Relaxed structures: Pca21 Bi2MoO6(100) on Pm-3m SrTiO3(100)

1 cell of Bi2MoO6(100) on 6 of SrTiO3(100), with [001] along [011]; the film is strained by +2.3% and +0.8% in the plane and −0.6% along its normal. The learned potential PET-MAD placed the film on the substrate, for up to three pairs of terminations. DFT then relaxed up to 6 Å on each side of the interface, with the rest of the substrate held and the rest of the film rigid, and the same atoms of each slab alone.

The interface (28 Bi, 14 Mo, 174 O, 30 Sr and 30 Ti atoms), relaxed in r2SCAN+rVV10:
276
Lattice="3.902 3.902 0 -11.7059 11.7059 0 0 0 51.2" pbc="T T F"
O 1.948 1.948 6.533
O -1.954 5.85 6.533
O 1.948 5.85 6.533
O -5.856 9.752 6.533
O -1.954 9.752 6.533
O -5.856 13.654 6.533
Sr 0.004 0.002 6.742
Sr -3.898 3.904 6.742
Sr 0.004 3.904 6.742
Sr -7.8 7.806 6.742
Sr -3.898 7.806 6.742
Sr -7.8 11.708 6.742
Ti -1.95 1.952 8.434
Ti 1.952 1.952 8.434
Ti -5.852 5.854 8.434
Ti -1.95 5.854 8.434
Ti -9.754 9.756 8.434
Ti -5.852 9.756 8.434
O -0.001 1.949 8.479
O -1.952 3.9 8.478
O 1.95 3.9 8.478
O -3.903 5.851 8.479
O -0.001 5.851 8.479
O -5.854 7.802 8.478
O -1.952 7.802 8.478
O -7.805 9.753 8.479
O -3.903 9.753 8.479
O -9.756 11.704 8.478
O -5.854 11.704 8.478
O -7.805 13.655 8.479
O 1.95 1.949 10.445
O -1.952 5.851 10.445
O 1.95 5.851 10.445
O -5.854 9.753 10.445
O -1.952 9.753 10.445
O -5.854 13.655 10.445
Sr 0.002 0.001 10.487
Sr -3.9 3.903 10.487
Sr 0.002 3.903 10.487
Sr -7.802 7.805 10.487
Sr -3.9 7.805 10.487
Sr -7.802 11.707 10.487
Ti -1.951 1.951 12.38
O 0 1.951 12.38
Ti 1.951 1.951 12.38
O -1.951 3.902 12.38
O 1.951 3.902 12.38
Ti -5.853 5.853 12.38
O -3.902 5.853 12.38
Ti -1.951 5.853 12.38
O 0 5.853 12.38
O -5.853 7.804 12.38
O -1.951 7.804 12.38
Ti -9.755 9.755 12.38
O -7.804 9.755 12.38
Ti -5.853 9.755 12.38
O -3.902 9.755 12.38
O -9.755 11.706 12.38
O -5.853 11.706 12.38
O -7.804 13.657 12.38
Sr 0 0 14.331
O -1.951 1.951 14.331
O 1.951 1.951 14.331
Sr -3.902 3.902 14.331
Sr 0 3.902 14.331
O -5.853 5.853 14.331
O -1.951 5.853 14.331
Sr -7.804 7.804 14.331
Sr -3.902 7.804 14.331
O -9.755 9.755 14.331
O -5.853 9.755 14.331
Sr -7.804 11.706 14.331
Ti -1.951 1.951 16.282
O 0 1.951 16.282
Ti 1.951 1.951 16.282
O -1.951 3.902 16.282
O 1.951 3.902 16.282
Ti -5.853 5.853 16.282
O -3.902 5.853 16.282
Ti -1.951 5.853 16.282
O 0 5.853 16.282
O -5.853 7.804 16.282
O -1.951 7.804 16.282
Ti -9.755 9.755 16.282
O -7.804 9.755 16.282
Ti -5.853 9.755 16.282
O -3.902 9.755 16.282
O -9.755 11.706 16.282
O -5.853 11.706 16.282
O -7.804 13.657 16.282
Sr 0 0 18.233
O -1.951 1.951 18.233
O 1.951 1.951 18.233
Sr -3.902 3.902 18.233
Sr 0 3.902 18.233
O -5.853 5.853 18.233
O -1.951 5.853 18.233
Sr -7.804 7.804 18.233
Sr -3.902 7.804 18.233
O -9.755 9.755 18.233
O -5.853 9.755 18.233
Sr -7.804 11.706 18.233
O -1.987 3.903 20.1
O -5.773 11.712 20.093
O 0.015 1.984 20.158
Ti 1.922 1.95 20.174
Ti -1.988 5.849 20.184
O 0.02 5.793 20.195
O -3.894 5.915 20.153
Ti 1.915 5.88 20.169
O -1.871 7.782 20.181
O -3.885 9.69 20.158
O -7.785 9.81 20.2
Ti -5.888 9.789 20.168
Ti -1.978 9.753 20.167
O -9.787 11.682 20.185
O -7.798 13.604 20.16
Ti -5.892 13.651 20.186
O 2.006 3.905 20.259
O -5.896 7.816 20.258
O -1.896 2.168 22.137
Sr -0.047 3.901 22.12
Sr 3.89 3.904 22.142
O -1.972 5.734 22.142
Sr -3.915 7.806 22.122
O -1.926 9.651 22.095
O -5.802 9.993 22.136
Sr -3.941 11.714 22.109
O -9.737 13.548 22.114
Sr -0.05 7.807 22.182
Sr -7.863 11.714 22.194
O -5.88 13.537 22.156
O 1.978 3.893 23.76
O -5.806 7.803 23.752
O 0.023 5.761 23.867
O -7.769 9.646 23.862
O 0.044 1.954 24.005
Ti 1.837 2.007 23.998
O -3.879 5.818 24.002
Ti 1.814 5.75 23.993
Ti -5.973 9.656 23.985
O -3.859 9.789 23.968
Ti -2.064 9.807 23.972
O -7.775 13.638 24.039
Ti -2.083 5.971 24.09
O -1.944 7.811 24.101
O -9.723 11.71 24.124
Ti -5.972 13.774 24.105
O -2 3.76 24.593
O -5.925 11.555 24.649
O -1.608 5.901 25.966
O -5.804 6.39 26.023
O -9.328 9.81 25.969
O 1.974 2.539 26.08
O 2.059 5.336 26.098
O -5.641 9.209 26.117
Bi -1.184 3.922 26.551
Bi -5.081 11.742 26.59
Mo 2.628 3.888 27.015
Mo -5.227 7.724 27.021
Bi -1.217 7.713 27.027
Bi -8.986 11.64 27.019
O -7.383 15.078 27.273
O -3.536 7.257 27.363
O -2.93 4.02 27.927
O -6.809 11.86 27.954
O -0.32 1.758 28.227
O -6.36 7.568 28.37
O 1.701 3.742 28.512
O -1.073 6.1 28.488
O -8.847 10.026 28.489
O -4.397 9.368 28.632
O -1.708 8.966 29.069
O -9.44 12.919 29.102
Bi -3.003 5.648 29.476
Bi -6.869 13.503 29.507
Mo 0.698 2.026 29.629
Bi 0.643 5.799 29.849
Bi -7.128 9.732 29.844
Mo -3.16 9.877 29.759
O -0.184 3.591 30.198
O -4.041 11.481 30.263
O 0.067 0.815 30.742
O -3.076 3.955 30.904
O -5.417 6.989 30.853
O -6.933 11.809 30.915
O -1.175 5.902 31.127
O -8.945 9.871 31.129
O -3.498 8.983 31.267
O 1.983 2.763 31.381
O 1.768 5.461 32
O -5.968 9.451 32.044
Bi -1.342 3.92 32.285
Bi -5.196 11.766 32.3
Mo -5.086 7.839 32.364
Mo 2.73 3.939 32.461
Bi -1.21 7.67 32.528
Bi -8.96 11.624 32.508
O -7.362 14.761 32.75
O -3.558 6.894 32.821
O -0.02 1.643 33.535
O -6.277 7.125 33.451
O -3.119 3.977 33.694
O -6.957 11.836 33.716
O -1.165 5.923 33.835
O -8.909 9.88 33.821
O 1.933 3.587 34.008
O -4.327 9.079 34.087
O -1.607 8.849 34.714
O -9.316 12.812 34.793
Bi -3.163 5.718 35.007
Bi -7.01 13.578 35.031
Mo 0.777 1.989 35.084
Bi -7.148 9.817 35.238
Mo -3.136 9.793 35.175
Bi 0.612 5.863 35.251
O -0.184 3.517 35.535
O -4.023 11.404 35.497
O 0.024 0.816 36.161
O -5.444 7.029 36.271
O -3.1 3.949 36.422
O -6.948 11.818 36.425
O -1.15 5.901 36.553
O -8.903 9.866 36.555
O -3.498 8.983 36.71
O 1.983 2.763 36.825
O 1.768 5.461 37.443
O -5.968 9.451 37.487
Bi -1.342 3.92 37.728
Bi -5.196 11.766 37.743
Mo -5.086 7.839 37.807
Mo 2.73 3.939 37.904
Bi -1.21 7.67 37.971
Bi -8.96 11.624 37.951
O -7.362 14.761 38.193
O -3.558 6.894 38.264
O -6.277 7.125 38.894
O -0.02 1.643 38.979
O -3.119 3.977 39.138
O -6.957 11.836 39.159
O -1.169 5.899 39.315
O -8.902 9.898 39.307
O 1.908 3.628 39.444
O -4.303 9.123 39.434
O -1.621 8.788 40.137
O -9.276 12.797 40.06
Bi -3.26 5.717 40.393
Mo 0.818 1.969 40.511
Bi -7.111 13.546 40.505
Mo -3.144 9.83 40.568
Bi -7.202 9.913 40.679
Bi 0.452 5.708 40.797
O -3.989 11.463 40.914
O -0.108 3.471 41.141
O 0.149 0.739 41.526
O -5.365 6.906 41.687
O -3.218 3.972 41.864
O -6.896 11.798 41.938
O -3.631 9.043 42.043
O 2.291 2.587 42.116
O -8.909 9.887 42.079
O -1.238 5.923 42.215
O 1.934 5.457 42.972
Bi -5.059 11.616 43.087
Bi -1.288 7.873 43.179
Mo -5.171 7.686 43.312
O -5.99 9.327 43.324
Mo 2.624 3.795 43.368
Bi -1.797 3.753 43.451
Bi -9.161 11.002 43.895
O -3.567 7.29 43.989
O -11.285 11.429 43.978
O -6.255 6.734 44.254
O -3.603 3.624 44.505
O -5.642 13.04 44.605
O 1.648 3.301 44.667

The strained slab of Pca21 Bi2MoO6(100) alone (28 Bi, 14 Mo and 84 O atoms), relaxed in r2SCAN+rVV10:
126
Lattice="3.902 3.902 0 -11.7059 11.7059 0 0 0 32" pbc="T T F"
O -1.525 5.596 6.535
O -9.064 9.561 6.561
O -5.752 6.279 6.669
O -5.338 9.002 6.827
O 1.897 2.434 6.874
O 2.179 5.171 6.88
Bi -1.425 7.382 7.649
Mo -5.248 7.539 7.72
Bi -9.15 11.346 7.672
Mo 2.578 3.736 7.769
Bi -1.216 4.005 7.809
Bi -5.048 11.838 7.833
O -7.377 14.841 8.049
O -3.528 7.01 8.214
O -3.111 3.93 8.841
O -6.964 11.788 8.894
O -6.596 7.536 8.974
O -0.266 1.601 9.062
O -1.13 5.785 9.178
O -8.897 9.721 9.198
O 1.594 3.681 9.299
O -4.424 9.195 9.495
O -1.677 8.971 9.872
O -9.391 12.849 9.994
Bi -3.267 5.572 10.31
Bi -7.12 13.429 10.333
Mo 0.708 1.973 10.444
Mo -3.196 9.827 10.543
Bi 0.604 5.715 10.7
Bi -7.161 9.674 10.686
O -0.254 3.524 10.991
O -4.1 11.419 11.029
O 0.058 0.803 11.598
O -5.454 7.008 11.631
O -3.156 3.918 11.755
O -6.995 11.786 11.761
O -1.194 5.879 11.932
O -8.94 9.848 11.935
O -3.524 8.963 12.072
O 1.957 2.743 12.186
O 1.742 5.441 12.804
O -5.994 9.431 12.848
Bi -1.368 3.899 13.089
Bi -5.221 11.746 13.104
Mo -5.112 7.818 13.168
Mo 2.705 3.919 13.265
Bi -1.236 7.649 13.332
Bi -8.986 11.604 13.312
O -3.584 6.873 13.626
O -7.387 14.74 13.554
O -0.046 1.623 14.34
O -6.303 7.104 14.255
O -3.145 3.957 14.499
O -6.983 11.816 14.52
O -1.191 5.902 14.64
O -8.934 9.86 14.626
O 1.907 3.567 14.812
O -4.353 9.059 14.892
O -1.633 8.829 15.519
O -9.342 12.792 15.598
Bi -3.189 5.698 15.811
Bi -7.036 13.557 15.835
Mo 0.751 1.969 15.889
Bi -7.173 9.797 16.042
Mo -3.162 9.773 15.98
Bi 0.586 5.843 16.055
O -0.21 3.496 16.34
O -4.049 11.384 16.301
O -0.002 0.796 16.966
O -5.469 7.009 17.076
O -3.126 3.929 17.227
O -6.973 11.797 17.23
O -1.175 5.88 17.358
O -8.929 9.845 17.36
O -3.524 8.963 17.515
O 1.957 2.743 17.629
O 1.742 5.441 18.248
O -5.994 9.431 18.291
Bi -1.368 3.899 18.532
Bi -5.221 11.746 18.547
Mo -5.112 7.818 18.611
Mo 2.705 3.919 18.708
Bi -1.236 7.649 18.776
Bi -8.986 11.604 18.755
O -7.387 14.74 18.997
O -3.584 6.873 19.069
O -6.303 7.104 19.698
O -0.046 1.623 19.783
O -3.145 3.957 19.942
O -6.983 11.816 19.963
O -1.195 5.878 20.12
O -8.928 9.878 20.111
O 1.883 3.608 20.249
O -4.329 9.102 20.239
O -1.647 8.768 20.942
O -9.302 12.777 20.865
Bi -3.285 5.697 21.198
Mo 0.792 1.948 21.316
Bi -7.136 13.525 21.309
Mo -3.17 9.81 21.372
Bi -7.228 9.893 21.484
Bi 0.427 5.688 21.602
O -4.015 11.443 21.719
O -0.133 3.45 21.946
O 0.124 0.719 22.331
O -5.391 6.886 22.491
O -3.243 3.951 22.669
O -6.922 11.778 22.743
O -3.657 9.023 22.848
O 2.265 2.567 22.92
O -8.934 9.867 22.883
O -1.263 5.903 23.02
O 1.909 5.437 23.777
Bi -5.085 11.596 23.891
Bi -1.314 7.853 23.984
Mo -5.197 7.666 24.117
O -6.016 9.307 24.128
Mo 2.598 3.775 24.172
Bi -1.823 3.732 24.256
Bi -9.187 10.982 24.7
O -3.593 7.27 24.793
O -11.31 11.409 24.783
O -6.28 6.714 25.059
O 0.274 7.505 25.31
O -5.668 13.02 25.409
O 1.622 3.281 25.471

The interface (28 Bi, 14 Mo, 174 O, 30 Sr and 30 Ti atoms), relaxed in r2SCAN+rVV10:
276
Lattice="3.902 3.902 0 -11.7059 11.7059 0 0 0 51.84" pbc="T T F"
O 1.948 1.948 6.747
O -1.954 5.85 6.747
O 1.948 5.85 6.747
O -5.856 9.752 6.747
O -1.954 9.752 6.747
O -5.856 13.654 6.747
Sr 0.004 0.002 6.956
Sr -3.898 3.904 6.956
Sr 0.004 3.904 6.956
Sr -7.8 7.806 6.956
Sr -3.898 7.806 6.956
Sr -7.8 11.708 6.956
Ti -1.95 1.952 8.648
Ti 1.952 1.952 8.648
Ti -5.852 5.854 8.648
Ti -1.95 5.854 8.648
Ti -9.754 9.756 8.648
Ti -5.852 9.756 8.648
O -0.001 1.949 8.693
O -1.952 3.9 8.692
O 1.95 3.9 8.692
O -3.903 5.851 8.693
O -0.001 5.851 8.693
O -5.854 7.802 8.692
O -1.952 7.802 8.692
O -7.805 9.753 8.693
O -3.903 9.753 8.693
O -9.756 11.704 8.692
O -5.854 11.704 8.692
O -7.805 13.655 8.693
Sr 0.002 0.001 10.701
O 1.95 1.949 10.659
Sr -3.9 3.903 10.701
Sr 0.002 3.903 10.701
O -1.952 5.851 10.659
O 1.95 5.851 10.659
Sr -7.802 7.805 10.701
Sr -3.9 7.805 10.701
O -5.854 9.753 10.659
O -1.952 9.753 10.659
Sr -7.802 11.707 10.701
O -5.854 13.655 10.659
Ti -1.951 1.951 12.594
O 0 1.951 12.594
Ti 1.951 1.951 12.594
O -1.951 3.902 12.594
O 1.951 3.902 12.594
Ti -5.853 5.853 12.594
O -3.902 5.853 12.594
Ti -1.951 5.853 12.594
O 0 5.853 12.594
O -5.853 7.804 12.594
O -1.951 7.804 12.594
Ti -9.755 9.755 12.594
O -7.804 9.755 12.594
Ti -5.853 9.755 12.594
O -3.902 9.755 12.594
O -9.755 11.706 12.594
O -5.853 11.706 12.594
O -7.804 13.657 12.594
Sr 0 0 14.545
O -1.951 1.951 14.545
O 1.951 1.951 14.545
Sr -3.902 3.902 14.545
Sr 0 3.902 14.545
O -5.853 5.853 14.545
O -1.951 5.853 14.545
Sr -7.804 7.804 14.545
Sr -3.902 7.804 14.545
O -9.755 9.755 14.545
O -5.853 9.755 14.545
Sr -7.804 11.706 14.545
Ti -1.951 1.951 16.496
O 0 1.951 16.496
Ti 1.951 1.951 16.496
O -1.951 3.902 16.496
O 1.951 3.902 16.496
Ti -5.853 5.853 16.496
O -3.902 5.853 16.496
Ti -1.951 5.853 16.496
O 0 5.853 16.496
O -5.853 7.804 16.496
O -1.951 7.804 16.496
Ti -9.755 9.755 16.496
O -7.804 9.755 16.496
Ti -5.853 9.755 16.496
O -3.902 9.755 16.496
O -9.755 11.706 16.496
O -5.853 11.706 16.496
O -7.804 13.657 16.496
Sr 0 0 18.447
O -1.951 1.951 18.447
O 1.951 1.951 18.447
Sr -3.902 3.902 18.447
Sr 0 3.902 18.447
O -5.853 5.853 18.447
O -1.951 5.853 18.447
Sr -7.804 7.804 18.447
Sr -3.902 7.804 18.447
O -9.755 9.755 18.447
O -5.853 9.755 18.447
Sr -7.804 11.706 18.447
O -3.91 5.953 20.342
O 0.012 2.039 20.376
O -2.033 3.911 20.36
O 2.025 3.915 20.386
Ti -1.956 5.816 20.371
O -0.01 5.786 20.447
Ti 1.966 5.817 20.391
O -5.95 7.821 20.367
O -1.865 7.815 20.417
Ti -5.845 9.719 20.395
O -3.894 9.676 20.392
Ti -1.943 9.724 20.39
O -7.815 9.851 20.446
O -9.836 11.71 20.407
O -5.768 11.714 20.386
Ti -9.749 13.619 20.394
O -7.808 13.585 20.351
Ti -5.855 13.626 20.377
O -1.866 1.985 22.324
O -2.099 5.819 22.327
O -5.782 9.749 22.342
O -5.985 13.642 22.35
Sr 0.029 3.83 22.356
O -5.795 5.943 22.356
Sr -3.929 7.74 22.392
Sr -0.003 7.792 22.355
Sr -3.884 11.641 22.356
Sr -7.803 11.697 22.379
O -9.695 13.695 22.358
Sr -7.823 15.532 22.412
O 0.014 5.886 23.999
O -7.78 9.746 24.029
O -1.982 7.837 24.128
O -1.923 3.928 24.241
O 1.95 3.956 24.216
Ti -1.835 5.72 24.172
Ti 1.926 5.754 24.22
Ti -9.629 9.633 24.202
Ti -5.871 9.665 24.248
O -9.723 11.734 24.193
O -5.865 11.742 24.246
Ti 1.81 1.822 24.292
O -0.025 1.929 24.278
O -5.772 7.866 24.326
Ti -2.099 9.626 24.276
O -3.921 9.812 24.266
O -3.855 5.908 24.503
O -7.746 13.772 24.53
O 1.866 2.123 26.236
O -1.451 6.161 26.231
O -2.034 9.823 26.254
O 1.469 5.924 26.39
O -6.289 9.881 26.419
O -9.163 10.008 26.351
Bi -3.954 6.719 26.465
Bi -7.836 14.527 26.527
O -3.809 4.581 27.116
Mo 0.025 6.712 27.065
O -7.815 12.414 27.14
Mo -7.715 10.642 27.163
Bi 0.535 2.838 27.738
Bi -3.339 10.642 27.722
O 2.466 3.251 28.499
O -5.325 7.148 28.52
O -5.806 11.93 28.641
O -0.269 6.096 28.68
O 0.655 1.037 28.845
O -7.884 10.105 28.841
O -3.243 8.849 28.855
O -2.123 3.963 29.023
O 0.349 3.837 29.941
O -7.458 7.75 30.009
Bi 2.54 4.639 30.1
Bi -5.24 8.562 30.109
Mo -5.192 12.543 30.128
Mo -1.239 4.808 30.226
Bi -1.514 8.604 30.211
Bi -9.334 12.456 30.221
O -2.194 6.426 30.491
O -10.027 10.259 30.452
O 0.29 5.967 31.309
O -5.987 11.473 31.283
O 2.667 2.905 31.379
O -5.095 6.847 31.396
O 0.715 0.909 31.592
O -3.16 8.772 31.589
O -1.693 4.006 31.736
O -7.917 9.492 31.85
O -4.162 4.474 32.512
O -8.133 12.19 32.468
Bi -3.39 6.789 32.768
Mo 0.621 6.763 32.832
Bi -7.341 14.55 32.753
Mo -7.17 10.668 32.929
Bi 0.595 2.692 32.996
Bi -3.253 10.549 32.976
O -5.556 9.783 33.218
O -1.753 1.916 33.29
O -0.57 6.049 33.919
O -6.019 12.273 34.004
O 2.588 2.901 34.163
O -5.152 6.859 34.184
O 0.64 0.945 34.304
O -3.201 8.805 34.29
O -7.968 10.316 34.476
O -2.522 4.102 34.556
O 0.198 3.872 35.183
O -7.511 7.835 35.261
Bi 2.544 4.643 35.475
Bi -5.205 8.6 35.499
Mo -1.331 4.816 35.644
Mo -5.222 12.62 35.553
Bi -1.44 8.741 35.706
Bi -9.288 12.592 35.719
O -2.218 6.426 35.965
O -10.085 10.245 36.004
O -5.975 11.447 36.63
O 0.264 5.954 36.739
O 2.607 2.874 36.891
O -5.142 6.84 36.894
O 0.656 0.923 37.022
O -3.196 8.79 37.023
O -1.693 4.006 37.179
O -7.917 9.492 37.293
O -8.133 12.19 37.911
O -4.162 4.474 37.955
Bi -3.39 6.789 38.212
Bi -7.341 14.55 38.197
Mo 0.621 6.763 38.275
Bi 0.595 2.692 38.44
Bi -3.253 10.549 38.419
Mo -7.17 10.668 38.372
O -1.753 1.916 38.733
O -5.556 9.783 38.661
O -0.57 6.049 39.362
O -6.019 12.273 39.447
O 2.588 2.901 39.606
O -5.152 6.859 39.627
O 0.659 0.952 39.773
O -3.201 8.817 39.77
O -7.957 10.335 39.914
O -2.501 4.134 39.959
O 0.227 3.837 40.536
O -7.498 7.777 40.517
Bi 2.457 4.639 40.904
Bi -5.35 8.6 40.934
Mo -5.178 12.618 40.975
Mo -1.302 4.783 41.083
Bi -1.5 8.874 41.153
Bi -9.326 12.68 41.191
O -2.139 6.405 41.516
O -9.977 10.273 41.541
O -5.92 11.469 42.032
O 0.379 5.798 42.149
O 2.625 2.906 42.419
O -5.14 6.874 42.388
O 0.621 0.977 42.534
O -1.644 3.861 42.527
O -3.23 8.85 42.538
O -7.59 9.273 42.517
O -8.24 11.993 43.515
O -4.218 4.353 43.601
Bi -3.316 6.806 43.574
Bi -7.266 14.583 43.587
Mo 0.418 6.619 43.736
Mo -7.399 10.44 43.854
Bi 0.185 2.311 44.251
Bi -3.57 10.125 44.294
O -5.687 10.437 44.478
O -1.943 2.365 44.637
O -0.753 5.754 44.644
O 0.094 0.461 45.085
O -3.828 8.277 45.09
O -8.338 9.743 45.097

The strained slab of Pca21 Bi2MoO6(100) alone (28 Bi, 14 Mo and 84 O atoms), relaxed in r2SCAN+rVV10:
126
Lattice="3.902 3.902 0 -11.7059 11.7059 0 0 0 33.6" pbc="T T F"
O 2.138 2.249 7.329
O -0.301 5.537 7.302
O -5.676 6.156 7.318
O -7.67 11.912 7.732
O -8.205 9.186 7.753
O -3.527 4.291 7.926
Bi -3.842 6.406 8.116
Bi -7.729 14.036 8.163
Mo 0.389 6.477 8.544
Mo -7.35 10.375 8.646
Bi 0.63 2.692 8.8
O -5.71 9.66 8.81
Bi -3.262 10.55 8.821
O 1.944 5.643 8.886
O 2.636 2.763 9.882
O -0.774 6.267 9.883
O -5.115 6.726 9.876
O -6.228 12.277 9.875
O 0.654 0.876 9.96
O -3.198 8.723 9.996
O -8.181 10.375 10.229
O -2.517 4.056 10.371
O 0.201 3.881 10.841
O -7.567 7.853 10.87
Bi 2.637 4.541 11.21
Bi -5.092 8.47 11.253
Mo -5.285 12.592 11.311
Mo -1.348 4.785 11.416
Bi -1.462 8.527 11.463
Bi -9.315 12.445 11.49
O -2.271 6.376 11.88
O -10.116 10.219 11.872
O -5.933 11.381 12.422
O 0.279 5.882 12.509
O 2.607 2.822 12.629
O -5.142 6.759 12.633
O -3.233 8.728 12.747
O 0.608 0.871 12.752
O -1.695 3.936 12.939
O -7.92 9.422 13.053
O -4.165 4.405 13.716
O -8.135 12.12 13.672
Bi -3.393 6.719 13.972
Mo 0.619 6.694 14.036
Bi -7.344 14.481 13.957
Mo -7.173 10.599 14.132
Bi 0.592 2.623 14.2
Bi -3.255 10.479 14.18
O -5.559 9.714 14.422
O -1.756 1.847 14.493
O -0.572 5.98 15.123
O -6.021 12.204 15.207
O 2.586 2.832 15.366
O -5.154 6.789 15.387
O 0.638 0.876 15.507
O -3.204 8.736 15.493
O -7.971 10.247 15.679
O -2.524 4.033 15.759
O 0.195 3.802 16.386
O -7.514 7.765 16.465
Bi 2.541 4.573 16.678
Bi -5.208 8.531 16.703
Mo -1.334 4.746 16.847
Mo -5.224 12.55 16.756
Bi -1.443 8.672 16.91
Bi -9.291 12.522 16.923
O -2.22 6.357 17.169
O -10.087 10.176 17.207
O -5.978 11.377 17.833
O 0.261 5.885 17.943
O 2.604 2.805 18.094
O -5.145 6.771 18.097
O 0.653 0.854 18.225
O -3.198 8.721 18.227
O -1.695 3.936 18.382
O -7.92 9.422 18.496
O -8.135 12.12 19.115
O -4.165 4.405 19.159
Bi -3.393 6.719 19.415
Bi -7.344 14.481 19.4
Mo 0.619 6.694 19.479
Bi 0.592 2.623 19.643
Bi -3.255 10.479 19.623
Mo -7.173 10.599 19.576
O -1.756 1.847 19.936
O -5.559 9.714 19.865
O -0.572 5.98 20.566
O -6.021 12.204 20.651
O 2.586 2.832 20.809
O -5.154 6.789 20.831
O 0.657 0.883 20.976
O -3.203 8.747 20.973
O -7.96 10.266 21.118
O -2.504 4.064 21.162
O 0.225 3.768 21.739
O -7.501 7.708 21.721
Bi 2.454 4.569 22.108
Bi -5.353 8.531 22.137
Mo -5.18 12.549 22.179
Mo -1.305 4.713 22.287
Bi -1.502 8.805 22.356
Bi -9.329 12.61 22.394
O -2.141 6.335 22.719
O -9.98 10.204 22.744
O -5.923 11.4 23.236
O 0.376 5.728 23.352
O 2.622 2.837 23.622
O -5.143 6.804 23.591
O 0.618 0.907 23.738
O -1.646 3.792 23.73
O -3.233 8.781 23.742
O -7.593 9.204 23.72
O -8.242 11.924 24.719
O -4.221 4.284 24.805
Bi -3.319 6.736 24.778
Bi -7.269 14.514 24.791
Mo 0.415 6.55 24.939
Mo -7.402 10.371 25.058
Bi 0.183 2.241 25.454
Bi -3.572 10.056 25.497
O -5.69 10.368 25.681
O -1.946 2.296 25.841
O -0.756 5.685 25.847
O 0.092 0.391 26.288
O -3.831 8.208 26.294
O -8.341 9.674 26.3
